Relaxed structures from a DFT study of Li on Al's site next to a vacancy of N in AlN (P63mc)

They can include metastable forms and reference structures, such as a clean host or a free molecule. Learned potentials proposed many of the starting structures, and made any amorphous part.

A periodic cell (Al149LiN149, charge +1), relaxed in DD-r2SCAN (23.6% exact exchange):
299
Lattice="15.468 0 0 -7.734 13.3956 0 0 0 14.8518" pbc="T T T"
Al 0.003 1.777 0
Al 6.182 1.798 0.003
Al 9.28 1.786 0
Al 12.375 1.776 0
Al -1.522 4.415 0.001
Al 10.791 4.416 0
Al 1.555 4.461 0.001
Al 4.64 4.465 -0.001
Al 7.721 4.463 0.003
Al 0.009 7.139 0.023
Al 3.101 7.139 0.001
Al 9.252 7.172 0.008
Al 1.602 9.827 0.001
Al 4.65 9.825 0
Al -3.133 12.513 0.008
Al 3.102 12.506 0
Al 0.024 12.558 0
Al -3.115 6.759 0.143
Li -4.894 9.97 0.1
Al -1.224 10.035 0.143
N -0.004 1.79 1.89
N 3.093 1.788 1.888
N 6.19 1.788 1.893
N 9.281 1.786 1.89
N 12.372 1.789 1.889
N -1.549 4.475 1.888
N 1.544 4.467 1.89
N 4.639 4.466 1.89
N 7.733 4.461 1.893
N 10.829 4.473 1.889
N -3.087 7.14 1.906
N -0.002 7.145 1.905
N 3.09 7.145 1.89
N 6.184 7.143 1.888
N 9.28 7.134 1.904
N -1.54 9.819 1.906
N 1.537 9.819 1.888
N 4.634 9.825 1.89
N 7.734 9.821 1.892
N -6.185 12.504 1.892
N -3.086 12.508 1.904
N -0.006 12.497 1.889
N 3.09 12.502 1.889
N 6.185 12.504 1.888
N -4.619 9.811 2.016
Al 1.548 0.887 2.469
Al 4.637 0.899 2.475
Al 7.731 0.9 2.48
Al 10.828 0.892 2.477
Al 13.922 0.889 2.474
Al 0.006 3.566 2.48
Al 3.095 3.569 2.473
Al 6.184 3.574 2.477
Al 9.273 3.571 2.48
Al 12.373 3.568 2.48
Al -1.522 6.241 2.523
Al 1.558 6.244 2.483
Al 10.792 6.248 2.518
Al 4.643 6.251 2.473
Al 7.727 6.251 2.475
Al -3.121 8.946 2.509
Al 0.021 8.914 2.523
Al 3.101 8.928 2.48
Al 6.193 8.932 2.469
Al 9.299 8.941 2.47
Al -4.64 11.588 2.47
Al -1.563 11.642 2.518
Al 1.55 11.613 2.48
Al 4.644 11.61 2.474
Al 7.74 11.606 2.464
N 1.544 0.899 4.361
N 4.642 0.898 4.366
N 7.734 0.891 4.367
N 10.826 0.893 4.366
N 13.919 0.895 4.364
N -0.002 3.575 4.367
N 3.092 3.575 4.364
N 6.186 3.573 4.367
N 9.282 3.572 4.367
N 12.374 3.573 4.367
N -1.547 6.25 4.395
N 7.73 6.247 4.366
N 1.545 6.252 4.37
N 4.637 6.251 4.364
N 10.835 6.253 4.392
N -3.067 8.915 4.402
N 0.001 8.931 4.395
N 3.089 8.93 4.367
N 6.18 8.929 4.361
N 9.271 8.922 4.387
N -4.639 11.622 4.387
N -1.544 11.602 4.392
N 1.546 11.609 4.367
N 4.637 11.61 4.364
N 7.73 11.611 4.36
Al -0.001 1.784 4.947
Al 3.091 1.788 4.946
Al 4.639 4.466 4.949
Al 6.184 7.146 4.946
Al -4.642 9.824 4.927
Al 4.642 9.825 4.947
Al 7.727 9.825 4.94
Al -6.192 12.507 4.94
Al 6.188 12.502 4.944
Al 6.185 1.789 4.951
Al 9.281 1.785 4.952
Al 12.375 1.782 4.951
Al -1.547 4.453 4.962
Al 1.548 4.462 4.953
Al 7.73 4.465 4.951
Al 10.827 4.457 4.959
Al -3.091 7.145 4.992
Al 0.009 7.139 4.971
Al 3.097 7.144 4.953
Al 9.267 7.146 4.954
Al -1.547 9.821 4.992
Al 1.557 9.829 4.962
Al -3.102 12.513 4.954
Al 0.007 12.507 4.959
Al 3.097 12.504 4.951
N -0.004 1.788 6.838
N 3.091 1.789 6.837
N 6.188 1.788 6.84
N 9.281 1.785 6.841
N 12.373 1.786 6.842
N -1.548 4.46 6.848
N 1.545 4.465 6.843
N 4.638 4.466 6.84
N 7.733 4.463 6.84
N 10.828 4.458 6.844
N 3.093 7.145 6.843
N 6.184 7.144 6.837
N 9.275 7.137 6.841
N 1.551 9.827 6.848
N 4.637 9.825 6.838
N 7.724 9.828 6.831
N -6.196 12.509 6.831
N -3.09 12.511 6.841
N 0.006 12.506 6.844
N 3.093 12.503 6.842
N 6.182 12.505 6.836
N -3.093 7.149 6.895
N 0.004 7.141 6.854
N -4.633 9.819 6.859
N -1.551 9.82 6.895
Al 1.544 0.896 7.419
Al 4.638 0.903 7.423
Al 7.734 0.899 7.425
Al 10.828 0.893 7.425
Al 13.921 0.891 7.423
Al 0.003 3.566 7.428
Al 3.095 3.571 7.425
Al 6.185 3.573 7.424
Al 9.275 3.569 7.425
Al 12.373 3.565 7.43
Al -1.534 6.238 7.427
Al 1.556 6.246 7.431
Al 7.724 6.248 7.423
Al 10.808 6.238 7.419
Al 4.642 6.251 7.425
Al 0.018 8.925 7.427
Al 3.101 8.93 7.428
Al 6.183 8.931 7.419
Al 9.263 8.928 7.397
Al -4.648 11.625 7.397
Al -1.546 11.632 7.419
Al 1.551 11.614 7.43
Al 4.642 11.61 7.423
Al 7.729 11.612 7.416
Al -3.103 8.936 7.461
N 1.545 0.901 9.308
N 4.638 0.901 9.311
N 7.733 0.9 9.316
N 10.827 0.893 9.317
N 13.92 0.894 9.315
N 0.003 3.569 9.319
N 3.094 3.573 9.316
N 6.184 3.574 9.314
N 9.274 3.569 9.316
N 12.373 3.571 9.323
N -1.53 6.234 9.317
N 1.55 6.249 9.322
N 7.726 6.249 9.311
N 10.809 6.233 9.307
N 4.639 6.25 9.316
N 0.023 8.923 9.317
N 3.098 8.929 9.319
N 6.179 8.927 9.308
N 9.253 8.924 9.285
N -4.649 11.636 9.285
N -1.541 11.635 9.307
N 1.547 11.611 9.323
N 4.639 11.61 9.315
N 7.73 11.611 9.305
N -3.098 8.933 9.47
Al -3.099 7.052 9.841
Al -4.741 9.881 9.845
Al -1.47 9.873 9.841
Al 0.001 1.781 9.9
Al 3.091 1.788 9.901
Al 6.182 1.791 9.899
Al 9.28 1.786 9.898
Al 12.375 1.78 9.902
Al -1.539 4.444 9.903
Al 10.816 4.448 9.901
Al 1.552 4.46 9.902
Al 4.64 4.465 9.9
Al 7.727 4.466 9.899
Al 0.013 7.136 9.901
Al 3.1 7.142 9.902
Al 6.184 7.145 9.901
Al 9.263 7.145 9.892
Al 1.569 9.827 9.903
Al 4.645 9.825 9.9
Al 7.714 9.827 9.895
Al -6.2 12.518 9.895
Al -3.103 12.517 9.892
Al 0.009 12.521 9.901
Al 3.099 12.504 9.902
Al 6.188 12.502 9.899
Al -3.117 8.944 11.674
N -4.678 9.845 11.746
N -0.002 1.786 11.789
N 3.092 1.785 11.791
N 6.185 1.788 11.788
N 9.281 1.785 11.789
N 12.374 1.787 11.794
N -1.548 4.467 11.798
N 1.546 4.467 11.794
N 4.638 4.466 11.79
N 7.731 4.466 11.788
N 10.825 4.464 11.794
N -3.097 7.124 11.768
N -0.006 7.147 11.798
N 3.091 7.144 11.794
N 6.187 7.146 11.791
N 9.282 7.142 11.773
N -1.531 9.836 11.768
N 1.545 9.823 11.798
N 4.639 9.825 11.789
N 7.728 9.827 11.774
N -6.194 12.506 11.774
N -3.091 12.502 11.773
N -0.001 12.504 11.794
N 3.092 12.502 11.794
N 6.185 12.504 11.789
Al 1.546 0.886 12.38
Al 4.637 0.892 12.381
Al 7.73 0.903 12.367
Al 10.827 0.893 12.374
Al 13.923 0.889 12.375
Al 0.007 3.564 12.371
Al 3.096 3.569 12.376
Al 6.184 3.574 12.375
Al 9.27 3.57 12.367
Al 12.371 3.568 12.372
Al -1.544 6.249 12.359
Al 1.552 6.248 12.377
Al 4.644 6.25 12.376
Al 7.733 6.255 12.381
Al 10.805 6.252 12.358
Al 0.003 8.929 12.359
Al 3.104 8.928 12.371
Al 6.193 8.934 12.38
Al 9.266 8.928 12.413
Al -4.646 11.623 12.413
Al -1.559 11.629 12.358
Al 1.549 11.614 12.372
Al 4.645 11.609 12.375
Al 7.738 11.607 12.375
N 9.195 8.866 14.232
N -4.628 11.716 14.232
N 1.537 0.909 14.267
N 4.656 0.909 14.27
N 7.735 0.911 14.26
N 10.824 0.895 14.267
N 13.918 0.896 14.266
N 0.008 3.57 14.263
N 3.094 3.576 14.266
N 6.183 3.574 14.265
N 9.265 3.562 14.26
N 12.371 3.579 14.272
N 4.637 6.249 14.266
N 7.727 6.229 14.27
N 10.81 6.23 14.257
N -1.547 6.254 14.263
N 1.537 6.257 14.271
N -0.002 8.929 14.263
N 3.099 8.924 14.263
N 6.168 8.93 14.267
N -1.538 11.635 14.257
N 1.539 11.608 14.272
N 4.636 11.611 14.266
N 7.733 11.61 14.264
Al 3.093 1.782 14.846
Al 6.19 7.146 14.846
Al 7.748 9.807 14.841
Al -6.167 12.498 14.841
Al 6.196 12.497 14.848

A periodic cell (Al149LiN149, net moment 1 μB), relaxed in DD-r2SCAN (23.6% exact exchange):
299
Lattice="15.468 0 0 -7.734 13.3956 0 0 0 14.8518" pbc="T T T"
Al -0.002 1.784 0.002
Al 6.186 1.792 0.004
Al 9.28 1.786 0.002
Al 12.373 1.783 0.001
Al -1.541 4.445 0.005
Al 1.551 4.461 0.001
Al 4.642 4.464 0
Al 7.728 4.463 0.004
Al 10.816 4.453 0.004
Al 0.009 7.139 0.011
Al 3.099 7.143 0.001
Al 9.261 7.173 0.004
Al 1.567 9.828 0.005
Al 4.641 9.826 0.002
Al -3.129 12.505 0.004
Al 0.004 12.518 0.004
Al 3.096 12.505 0.001
Al 6.193 12.499 -0.001
Al -3.095 7.005 0.053
Li -4.826 9.93 0.076
Al -1.427 9.893 0.053
N -0.005 1.791 1.893
N 3.093 1.788 1.89
N 6.19 1.788 1.895
N 9.28 1.786 1.892
N 12.372 1.789 1.892
N -1.548 4.471 1.892
N 1.545 4.466 1.892
N 4.64 4.465 1.892
N 7.733 4.461 1.895
N 10.828 4.47 1.892
N -3.087 7.146 1.891
N 0 7.144 1.896
N 3.091 7.145 1.892
N 6.185 7.144 1.89
N 9.278 7.135 1.9
N -1.545 9.816 1.891
N 1.541 9.821 1.892
N 4.634 9.825 1.893
N 7.728 9.823 1.894
N -6.19 12.507 1.894
N -3.087 12.509 1.9
N -0.004 12.499 1.892
N 3.09 12.503 1.892
N 6.183 12.505 1.891
N -4.627 9.816 2.023
Al 1.546 0.888 2.47
Al 4.638 0.894 2.474
Al 7.731 0.895 2.478
Al 10.827 0.893 2.477
Al 13.921 0.891 2.475
Al 0.002 3.57 2.479
Al 3.094 3.57 2.474
Al 6.186 3.573 2.478
Al 9.277 3.573 2.478
Al 12.372 3.572 2.479
Al -1.537 6.248 2.496
Al 1.553 6.248 2.48
Al 4.643 6.251 2.474
Al 7.732 6.252 2.474
Al 10.81 6.255 2.489
Al -3.12 8.945 2.495
Al 0.008 8.923 2.496
Al 3.096 8.93 2.479
Al 6.191 8.933 2.47
Al 9.298 8.941 2.464
Al -4.641 11.589 2.464
Al -1.559 11.623 2.489
Al 1.546 11.611 2.479
Al 4.642 11.61 2.475
Al 7.739 11.606 2.467
N 1.544 0.9 4.364
N 4.642 0.898 4.367
N 7.734 0.892 4.368
N 10.826 0.893 4.367
N 13.918 0.895 4.366
N -0.002 3.575 4.368
N 3.092 3.574 4.366
N 6.186 3.573 4.368
N 9.281 3.572 4.368
N 12.374 3.573 4.368
N -1.546 6.249 4.378
N 7.73 6.247 4.367
N 1.546 6.252 4.369
N 4.638 6.251 4.366
N 10.833 6.252 4.375
N -3.07 8.916 4.393
N 0.002 8.93 4.378
N 3.09 8.93 4.368
N 6.179 8.929 4.364
N 9.265 8.921 4.381
N -4.64 11.628 4.381
N -1.545 11.604 4.375
N 1.546 11.609 4.368
N 4.637 11.61 4.366
N 7.73 11.611 4.364
Al -0.001 1.785 4.948
Al 3.092 1.786 4.947
Al 6.186 7.145 4.947
Al 9.273 7.146 4.949
Al -4.643 9.825 4.91
Al 4.64 9.824 4.948
Al 7.73 9.823 4.943
Al -6.189 12.506 4.943
Al -3.099 12.508 4.949
Al 6.187 12.502 4.946
Al 6.186 1.788 4.95
Al 9.28 1.786 4.952
Al 12.374 1.785 4.951
Al -1.547 4.46 4.956
Al 1.548 4.463 4.952
Al 4.639 4.466 4.95
Al 7.732 4.465 4.95
Al 10.827 4.464 4.953
Al -3.092 7.144 4.97
Al 0.003 7.142 4.959
Al 3.095 7.144 4.952
Al -1.546 9.821 4.97
Al 1.551 9.826 4.956
Al 0.001 12.504 4.953
Al 3.094 12.503 4.951
N -0.003 1.788 6.84
N 3.092 1.788 6.839
N 6.188 1.787 6.842
N 9.281 1.786 6.843
N 12.373 1.787 6.843
N -1.547 4.463 6.846
N 1.546 4.465 6.843
N 4.639 4.466 6.842
N 7.733 4.463 6.842
N 10.827 4.462 6.843
N 0.002 7.143 6.849
N 3.093 7.145 6.843
N 6.185 7.144 6.839
N 9.278 7.138 6.841
N -4.638 9.822 6.833
N 1.548 9.825 6.846
N 4.637 9.825 6.84
N 7.727 9.826 6.836
N -6.193 12.507 6.836
N -3.09 12.507 6.841
N 0.003 12.504 6.843
N 3.092 12.503 6.843
N 6.183 12.505 6.838
N -3.093 7.142 6.866
N -1.545 9.823 6.866
Al 1.545 0.894 7.421
Al 4.639 0.897 7.423
Al 7.733 0.896 7.426
Al 10.827 0.893 7.426
Al 13.921 0.892 7.424
Al 0.001 3.569 7.427
Al 3.094 3.571 7.426
Al 6.186 3.573 7.425
Al 9.278 3.571 7.426
Al 12.373 3.569 7.428
Al -1.542 6.245 7.427
Al 1.551 6.248 7.428
Al 10.818 6.246 7.422
Al 4.642 6.251 7.426
Al 7.73 6.25 7.423
Al -3.102 8.935 7.429
Al 0.007 8.929 7.427
Al 3.097 8.93 7.427
Al 6.186 8.931 7.421
Al 9.275 8.932 7.403
Al -4.645 11.613 7.403
Al -1.547 11.62 7.422
Al 1.548 11.612 7.428
Al 4.641 11.61 7.424
Al 7.731 11.611 7.418
N 1.546 0.897 9.311
N 4.639 0.897 9.312
N 7.733 0.895 9.317
N 10.826 0.893 9.318
N 13.92 0.894 9.316
N 0.001 3.571 9.318
N 3.094 3.572 9.317
N 6.186 3.573 9.316
N 9.278 3.571 9.317
N 12.373 3.572 9.32
N -1.54 6.245 9.32
N 1.549 6.25 9.32
N 10.822 6.244 9.313
N 4.64 6.251 9.317
N 7.73 6.25 9.312
N 0.008 8.927 9.32
N 3.094 8.93 9.318
N 6.183 8.929 9.311
N 9.272 8.93 9.297
N -4.644 11.617 9.297
N -1.544 11.618 9.313
N 1.546 11.61 9.32
N 4.639 11.61 9.316
N 7.73 11.611 9.306
N -3.097 8.932 9.36
Al 0.001 1.782 9.901
Al 3.092 1.785 9.902
Al 6.184 1.788 9.901
Al 9.28 1.786 9.901
Al 12.375 1.783 9.902
Al -1.544 4.455 9.902
Al 1.549 4.462 9.902
Al 4.64 4.465 9.902
Al 7.731 4.467 9.901
Al 10.822 4.459 9.901
Al -3.097 7.115 9.863
Al 0.007 7.14 9.9
Al 3.098 7.144 9.902
Al 6.187 7.146 9.902
Al 9.272 7.148 9.894
Al -4.679 9.845 9.872
Al -1.523 9.841 9.863
Al 1.556 9.826 9.902
Al 4.644 9.824 9.901
Al 7.727 9.826 9.895
Al -6.193 12.506 9.895
Al -3.101 12.508 9.894
Al 0.002 12.51 9.901
Al 3.096 12.503 9.902
Al 6.188 12.502 9.901
N -0.002 1.787 11.79
N 3.092 1.784 11.793
N 6.186 1.786 11.79
N 9.28 1.786 11.792
N 12.373 1.787 11.793
N -1.548 4.466 11.795
N 1.546 4.465 11.794
N 4.64 4.465 11.793
N 7.733 4.465 11.79
N 10.827 4.466 11.794
N -3.093 7.132 11.786
N -0.001 7.144 11.794
N 3.093 7.145 11.794
N 6.188 7.146 11.793
N 9.283 7.141 11.775
N -4.657 9.833 11.778
N -1.536 9.829 11.786
N 1.546 9.824 11.795
N 4.639 9.825 11.79
N 7.729 9.829 11.775
N -6.195 12.504 11.775
N -3.09 12.502 11.775
N -0.001 12.502 11.794
N 3.092 12.503 11.793
N 6.184 12.504 11.79
Al -3.107 8.938 12.058
Al 1.545 0.885 12.383
Al 4.638 0.889 12.383
Al 7.731 0.898 12.375
Al 10.827 0.893 12.377
Al 13.922 0.89 12.378
Al 0.003 3.566 12.376
Al 3.095 3.568 12.378
Al 6.186 3.572 12.378
Al 9.275 3.572 12.375
Al 12.372 3.569 12.377
Al -1.538 6.244 12.369
Al 1.553 6.247 12.377
Al 4.645 6.251 12.378
Al 7.736 6.255 12.383
Al 10.807 6.251 12.369
Al 0.01 8.925 12.369
Al 3.1 8.93 12.376
Al 6.193 8.935 12.383
Al 9.263 8.928 12.418
Al -4.647 11.626 12.418
Al -1.557 11.627 12.369
Al 1.548 11.612 12.377
Al 4.643 11.61 12.378
Al 7.737 11.608 12.378
N 9.187 8.869 14.235
N -4.634 11.721 14.235
N 1.533 0.911 14.269
N 4.656 0.909 14.27
N 7.734 0.895 14.267
N 10.825 0.894 14.268
N 13.916 0.896 14.268
N -0.001 3.577 14.267
N 3.094 3.574 14.268
N 6.187 3.572 14.268
N 9.279 3.57 14.267
N 12.372 3.576 14.27
N 4.639 6.25 14.268
N 7.728 6.229 14.27
N -1.543 6.252 14.263
N 1.544 6.253 14.269
N 10.829 6.256 14.262
N 0.001 8.926 14.263
N 3.089 8.929 14.267
N 6.164 8.933 14.269
N -1.55 11.606 14.262
N 1.542 11.609 14.27
N 4.634 11.612 14.268
N 7.729 11.612 14.266
Al 3.093 1.779 14.848
Al 6.192 7.148 14.848
Al 7.748 9.811 14.845
Al -6.169 12.496 14.845

A periodic cell (Al149LiN149, charge -1), relaxed in DD-r2SCAN (23.6% exact exchange):
299
Lattice="15.468 0 0 -7.734 13.3956 0 0 0 14.8518" pbc="T T T"
Al -0.005 1.789 0.003
Al 6.188 1.787 0.004
Al 9.279 1.787 0.002
Al 12.371 1.788 0.002
Al -1.549 4.466 0.003
Al 1.548 4.462 0.001
Al 4.643 4.464 0
Al 7.733 4.464 0.004
Al 10.83 4.48 0
Al 0.006 7.14 0
Al 3.097 7.144 0.001
Al 9.271 7.173 0
Al 1.545 9.825 0.003
Al 4.636 9.826 0.003
Al -3.124 12.496 0
Al -0.012 12.493 0
Al 3.09 12.504 0.002
Al 6.19 12.501 0.001
Li -4.767 9.896 0.054
N -0.006 1.792 1.895
N 3.092 1.788 1.892
N 6.189 1.789 1.896
N 9.279 1.787 1.893
N 12.37 1.789 1.893
N -1.549 4.469 1.892
N 1.546 4.466 1.893
N 4.64 4.465 1.893
N 7.732 4.462 1.896
N 10.829 4.471 1.891
N 0.002 7.143 1.89
N 3.092 7.144 1.893
N 6.185 7.144 1.892
N 9.276 7.136 1.897
N -3.088 7.157 1.869
N -1.555 9.812 1.869
N 1.542 9.823 1.892
N 4.632 9.825 1.895
N 7.723 9.826 1.897
N -6.195 12.51 1.897
N -3.089 12.511 1.897
N -0.004 12.499 1.891
N 3.088 12.504 1.893
N 6.181 12.506 1.894
N -4.635 9.82 2.029
Al 1.545 0.889 2.471
Al 4.639 0.89 2.473
Al 7.731 0.891 2.475
Al 10.825 0.894 2.476
Al 13.919 0.893 2.475
Al -0.002 3.574 2.477
Al 3.093 3.57 2.474
Al 6.187 3.572 2.478
Al 9.281 3.576 2.475
Al 12.372 3.576 2.475
Al -1.55 6.258 2.47
Al 1.547 6.251 2.476
Al 4.642 6.252 2.474
Al 7.736 6.254 2.473
Al 10.824 6.265 2.465
Al -3.12 8.945 2.482
Al -0.008 8.929 2.47
Al 3.091 8.931 2.477
Al 6.189 8.934 2.471
Al 9.297 8.942 2.459
Al -4.643 11.589 2.459
Al -1.561 11.605 2.465
Al 1.542 11.609 2.475
Al 4.639 11.61 2.475
Al 7.738 11.607 2.47
N 1.543 0.901 4.367
N 4.642 0.899 4.368
N 7.734 0.892 4.367
N 10.826 0.894 4.368
N 13.918 0.896 4.368
N -0.002 3.575 4.368
N 3.092 3.574 4.367
N 6.186 3.573 4.37
N 9.281 3.572 4.367
N 12.373 3.573 4.367
N 7.73 6.247 4.368
N -1.547 6.25 4.363
N 1.545 6.252 4.368
N 4.638 6.251 4.367
N 10.832 6.253 4.363
N -3.072 8.918 4.385
N 0.001 8.931 4.363
N 3.09 8.93 4.368
N 6.178 8.93 4.367
N 9.26 8.92 4.378
N -4.642 11.633 4.378
N -1.547 11.604 4.363
N 1.545 11.61 4.367
N 4.636 11.611 4.368
N 7.729 11.612 4.368
Al -0.001 1.787 4.949
Al 3.092 1.785 4.948
Al 6.186 1.786 4.95
Al -1.548 4.467 4.95
Al 7.733 4.466 4.95
Al 10.827 4.47 4.948
Al -0.003 7.145 4.949
Al 6.187 7.146 4.948
Al 9.278 7.147 4.945
Al -4.644 9.825 4.897
Al 1.545 9.823 4.95
Al 4.638 9.824 4.949
Al 7.731 9.822 4.945
Al -6.187 12.505 4.945
Al -3.098 12.503 4.945
Al -0.005 12.5 4.948
Al 6.187 12.502 4.948
Al 9.279 1.787 4.95
Al 12.373 1.787 4.951
Al 1.546 4.465 4.951
Al 4.639 4.465 4.95
Al -3.092 7.145 4.956
Al 3.093 7.144 4.951
Al -1.547 9.821 4.956
Al 3.092 12.503 4.951
N -0.002 1.788 6.841
N 3.093 1.787 6.84
N 6.188 1.787 6.842
N 9.28 1.786 6.843
N 12.372 1.787 6.843
N -1.547 4.466 6.843
N 1.546 4.465 6.843
N 4.64 4.465 6.843
N 7.733 4.464 6.842
N 10.827 4.465 6.841
N -3.093 7.14 6.848
N 0 7.144 6.843
N 3.093 7.144 6.843
N 6.186 7.144 6.84
N 9.281 7.14 6.841
N -4.64 9.823 6.818
N -1.543 9.824 6.848
N 1.546 9.823 6.843
N 4.638 9.824 6.841
N 7.729 9.825 6.84
N -6.191 12.506 6.84
N -3.09 12.504 6.841
N 0 12.503 6.841
N 3.091 12.503 6.843
N 6.183 12.505 6.84
Al 1.546 0.892 7.424
Al 4.639 0.892 7.424
Al 7.732 0.893 7.426
Al 10.826 0.893 7.427
Al 13.92 0.893 7.426
Al 0 3.571 7.426
Al 3.094 3.57 7.427
Al 6.187 3.572 7.426
Al 9.28 3.573 7.426
Al 12.373 3.573 7.426
Al -1.548 6.252 7.429
Al 1.547 6.251 7.426
Al 4.642 6.252 7.427
Al 7.734 6.253 7.424
Al 10.826 6.252 7.426
Al -3.101 8.934 7.415
Al -0.001 8.931 7.429
Al 3.094 8.931 7.426
Al 6.188 8.931 7.424
Al 9.285 8.935 7.411
Al -4.642 11.603 7.411
Al -1.548 11.61 7.426
Al 1.545 11.61 7.426
Al 4.64 11.61 7.426
Al 7.733 11.61 7.421
N 1.547 0.894 9.313
N 4.64 0.893 9.313
N 7.734 0.892 9.317
N 10.826 0.893 9.318
N 13.92 0.894 9.316
N 0 3.572 9.317
N 3.094 3.571 9.318
N 6.187 3.572 9.317
N 9.281 3.572 9.317
N 12.374 3.572 9.318
N -1.546 6.251 9.321
N 1.548 6.25 9.318
N 4.641 6.251 9.318
N 7.733 6.251 9.313
N 10.83 6.251 9.317
N -3.095 8.931 9.314
N 0 8.929 9.321
N 3.094 8.93 9.317
N 6.186 8.929 9.313
N 9.285 8.933 9.307
N -4.641 11.604 9.307
N -1.545 11.607 9.317
N 1.546 11.61 9.318
N 4.639 11.61 9.316
N 7.731 11.611 9.308
Al 0.002 1.783 9.903
Al 3.093 1.782 9.905
Al 6.184 1.785 9.903
Al 9.279 1.787 9.903
Al 12.375 1.786 9.903
Al -1.547 4.464 9.902
Al 1.548 4.463 9.903
Al 4.641 4.464 9.904
Al 7.734 4.468 9.903
Al 10.827 4.467 9.904
Al -3.095 7.148 9.898
Al 0.002 7.143 9.902
Al 3.096 7.144 9.903
Al 6.19 7.146 9.905
Al 9.28 7.15 9.899
Al -4.641 9.824 9.915
Al -1.551 9.822 9.898
Al 1.548 9.824 9.902
Al 4.644 9.823 9.903
Al 7.738 9.825 9.899
Al -6.187 12.498 9.899
Al -3.099 12.5 9.899
Al -0.003 12.502 9.904
Al 3.094 12.502 9.903
Al 6.19 12.501 9.903
N -0.001 1.786 11.792
N 3.093 1.783 11.794
N 6.187 1.786 11.791
N 9.28 1.786 11.794
N 12.373 1.787 11.793
N -1.546 4.464 11.792
N 1.548 4.463 11.793
N 4.641 4.465 11.794
N 7.734 4.465 11.791
N 10.829 4.467 11.795
N -3.089 7.144 11.799
N 0.004 7.141 11.792
N 3.096 7.144 11.793
N 6.19 7.146 11.794
N 9.283 7.14 11.777
N -4.626 9.815 11.813
N -1.544 9.819 11.799
N 1.548 9.823 11.792
N 4.64 9.824 11.792
N 7.733 9.828 11.777
N -6.192 12.501 11.777
N -3.089 12.502 11.777
N -0.001 12.5 11.795
N 3.092 12.503 11.793
N 6.184 12.504 11.792
Al 1.547 0.882 12.385
Al 4.639 0.884 12.385
Al 7.731 0.892 12.379
Al 10.827 0.893 12.378
Al 13.922 0.891 12.379
Al 0.001 3.568 12.379
Al 3.095 3.567 12.38
Al 6.189 3.571 12.38
Al 9.279 3.575 12.379
Al 12.373 3.573 12.379
Al -1.541 6.248 12.376
Al 1.552 6.248 12.378
Al 4.646 6.252 12.38
Al 7.741 6.256 12.385
Al 10.819 6.259 12.376
Al -3.088 8.927 12.386
Al 0.005 8.926 12.376
Al 3.097 8.931 12.379
Al 6.197 8.936 12.385
Al 9.277 8.93 12.423
Al -4.642 11.612 12.423
Al -1.558 11.613 12.376
Al 1.545 11.609 12.379
Al 4.642 11.609 12.379
Al 7.739 11.606 12.381
N 9.18 8.87 14.239
N -4.639 11.727 14.239
N 1.53 0.913 14.271
N 4.656 0.909 14.272
N 7.734 0.888 14.27
N 10.825 0.894 14.269
N 13.914 0.897 14.27
N -0.004 3.578 14.269
N 3.094 3.572 14.27
N 6.19 3.57 14.27
N 9.285 3.574 14.27
N 12.372 3.576 14.269
N 1.55 6.249 14.268
N 7.728 6.229 14.272
N -1.539 6.25 14.264
N 4.64 6.25 14.27
N 10.84 6.272 14.264
N 0.005 8.924 14.264
N 3.086 8.931 14.269
N 6.162 8.934 14.271
N -1.559 11.588 14.264
N 1.542 11.609 14.269
N 4.633 11.613 14.27
N 7.725 11.615 14.268
Al 3.093 1.776 14.849
Al 6.195 7.149 14.849
Al -3.079 7.172 14.832
Al -1.564 9.796 14.832
Al 7.749 9.812 14.847
Al -6.17 12.494 14.847
